Relaxed structures: Pd(111) on Sr-ended SrHfO3(101) (orthorhombic perovskite structure)

The metal film is strained to fit the substrate, and the learned potential PET-MAD placed it. DFT then relaxed the substrate's upper half and the film's two nearest planes, with the rest of the film rigid.

The substrate's slab alone (24 Hf, 72 O and 24 Sr atoms), relaxed in r2SCAN+rVV10:
120
Lattice="0 8.1393 0 -16.3127 0 0 0 0 30.9744" pbc="T T F"
O -14.279 2.038 5.5
O -6.122 2.038 5.5
O -10.022 6.107 5.634
O -1.865 6.107 5.634
O -12.189 4.129 5.71
O -4.033 4.129 5.71
O -12.189 8.087 5.711
O -4.033 8.087 5.711
Hf -14.206 0.064 5.914
Hf -6.05 0.064 5.914
Hf -14.206 4.012 5.914
Hf -6.05 4.012 5.914
Hf -10.172 4.103 5.939
Hf -2.015 4.103 5.939
Hf -10.172 8.111 5.94
Hf -2.015 8.111 5.94
O -16.268 0.047 6.132
O -8.111 0.047 6.132
O -10.167 2.037 6.119
O -2.011 2.037 6.119
O -16.268 4.029 6.132
O -8.111 4.029 6.132
O -14.287 6.108 6.062
O -6.13 6.108 6.062
Sr -12.261 6.106 7.646
Sr -4.105 6.106 7.646
Sr -16.299 6.106 7.68
Sr -8.143 6.106 7.68
O -14 0.319 7.849
O -5.844 0.319 7.849
Sr -16.205 2.038 7.774
Sr -8.049 2.038 7.774
O -13.999 3.756 7.849
O -5.843 3.756 7.849
Sr -12.064 2.037 7.861
Sr -3.907 2.037 7.861
O -10.411 4.36 7.866
O -2.255 4.36 7.866
O -10.41 7.851 7.866
O -2.254 7.851 7.866
O -9.921 2.035 9.518
O -1.764 2.035 9.518
O -13.878 6.105 9.631
O -5.722 6.105 9.631
O -16.262 4.385 9.659
O -8.105 4.385 9.659
O -16.262 7.824 9.66
O -8.106 7.824 9.66
Hf -14.231 0.005 9.916
Hf -10.134 0.008 9.923
Hf -6.075 0.005 9.916
Hf -1.977 0.008 9.923
Hf -14.231 4.066 9.915
Hf -10.134 4.063 9.923
Hf -6.074 4.066 9.915
Hf -1.978 4.063 9.923
O -14.573 2.035 10.115
O -6.416 2.035 10.115
O -12.185 0.301 10.154
O -4.029 0.301 10.154
O -12.185 3.768 10.154
O -4.029 3.768 10.154
O -10.372 6.104 10.237
O -2.215 6.104 10.237
Sr -12.3 6.105 11.825
Sr -8.174 6.105 11.783
Sr -4.144 6.105 11.825
Sr -0.018 6.105 11.783
O -9.904 0.316 11.934
O -1.747 0.316 11.934
O -9.904 3.755 11.934
O -1.747 3.755 11.934
O -14.447 4.372 11.94
O -6.29 4.372 11.94
O -14.447 7.838 11.941
O -6.291 7.838 11.941
Sr -12.066 2.035 11.977
Sr -3.909 2.035 11.977
Sr -16.172 2.035 12.051
Sr -8.016 2.035 12.051
O -13.914 2.035 13.694
O -5.757 2.035 13.694
O -9.741 6.105 13.735
O -1.584 6.105 13.735
O -12.177 4.447 13.787
O -4.02 4.447 13.787
O -12.176 7.763 13.787
O -4.02 7.763 13.787
Hf -10.142 0.013 14.013
Hf -1.986 0.013 14.013
Hf -14.213 4.091 14.027
Hf -10.142 4.058 14.013
Hf -6.056 4.091 14.027
Hf -1.986 4.058 14.013
Hf -14.213 8.119 14.027
Hf -6.056 8.119 14.027
O -16.25 0.373 14.178
O -8.094 0.373 14.178
O -10.564 2.035 14.175
O -2.408 2.035 14.175
O -16.25 3.698 14.178
O -8.094 3.698 14.178
O -14.524 6.105 14.372
O -6.368 6.105 14.372
Sr -12.159 6.105 15.809
Sr -8.392 6.105 15.838
Sr -4.003 6.105 15.809
Sr -0.236 6.105 15.838
Sr -12.252 2.036 15.936
Sr -4.096 2.036 15.936
O -14.031 0.348 16.026
O -5.875 0.348 16.026
Sr -15.943 2.035 15.951
Sr -7.787 2.035 15.951
O -14.032 3.724 16.026
O -5.875 3.724 16.026
O -10.268 4.402 16.007
O -2.112 4.402 16.007
O -10.268 7.808 16.007
O -2.112 7.808 16.007

The strained film alone (84 Pd atoms), relaxed in r2SCAN+rVV10:
84
Lattice="0 8.1393 0 -16.3127 0 0 0 0 30.9744" pbc="T T F"
Pd -0.453 0.108 18.164
Pd -12.105 0.495 18.164
Pd -7.444 0.883 18.164
Pd -2.783 1.27 18.164
Pd -14.435 1.658 18.164
Pd -9.774 2.046 18.164
Pd -5.114 2.433 18.164
Pd -0.453 2.821 18.164
Pd -12.105 3.208 18.164
Pd -7.444 3.596 18.164
Pd -2.783 3.983 18.164
Pd -14.435 4.371 18.164
Pd -9.774 4.759 18.164
Pd -5.114 5.146 18.164
Pd -0.453 5.534 18.164
Pd -12.105 5.921 18.164
Pd -7.444 6.309 18.164
Pd -2.783 6.697 18.164
Pd -14.435 7.084 18.164
Pd -9.774 7.472 18.164
Pd -5.114 7.859 18.164
Pd -15.22 0.376 20.47
Pd -10.56 0.764 20.47
Pd -5.899 1.151 20.47
Pd -1.238 1.539 20.47
Pd -12.89 1.927 20.47
Pd -8.229 2.314 20.47
Pd -3.568 2.702 20.47
Pd -15.22 3.089 20.47
Pd -10.56 3.477 20.47
Pd -5.899 3.864 20.47
Pd -1.238 4.252 20.47
Pd -12.89 4.64 20.47
Pd -8.229 5.027 20.47
Pd -3.568 5.415 20.47
Pd -15.22 5.802 20.47
Pd -10.56 6.19 20.47
Pd -5.899 6.577 20.47
Pd -1.238 6.965 20.47
Pd -12.89 7.353 20.47
Pd -8.229 7.74 20.47
Pd -3.568 8.128 20.47
Pd -2.027 0.231 22.75
Pd -13.679 0.618 22.75
Pd -9.018 1.006 22.75
Pd -4.358 1.393 22.75
Pd -16.01 1.781 22.75
Pd -11.349 2.168 22.75
Pd -6.688 2.556 22.75
Pd -2.027 2.944 22.75
Pd -13.679 3.331 22.75
Pd -9.018 3.719 22.75
Pd -4.358 4.106 22.75
Pd -16.01 4.494 22.75
Pd -11.349 4.881 22.75
Pd -6.688 5.269 22.75
Pd -2.027 5.657 22.75
Pd -13.679 6.044 22.75
Pd -9.018 6.432 22.75
Pd -4.358 6.819 22.75
Pd -16.01 7.207 22.75
Pd -11.349 7.595 22.75
Pd -6.688 7.982 22.75
Pd -0.474 0.36 24.997
Pd -12.126 0.747 24.997
Pd -7.465 1.135 24.997
Pd -2.804 1.522 24.997
Pd -14.456 1.91 24.997
Pd -9.795 2.298 24.997
Pd -5.135 2.685 24.997
Pd -0.474 3.073 24.997
Pd -12.126 3.46 24.997
Pd -7.465 3.848 24.997
Pd -2.804 4.236 24.997
Pd -14.456 4.623 24.997
Pd -9.795 5.011 24.997
Pd -5.135 5.398 24.997
Pd -0.474 5.786 24.997
Pd -12.126 6.173 24.997
Pd -7.465 6.561 24.997
Pd -2.804 6.949 24.997
Pd -14.456 7.336 24.997
Pd -9.795 7.724 24.997
Pd -5.135 8.111 24.997
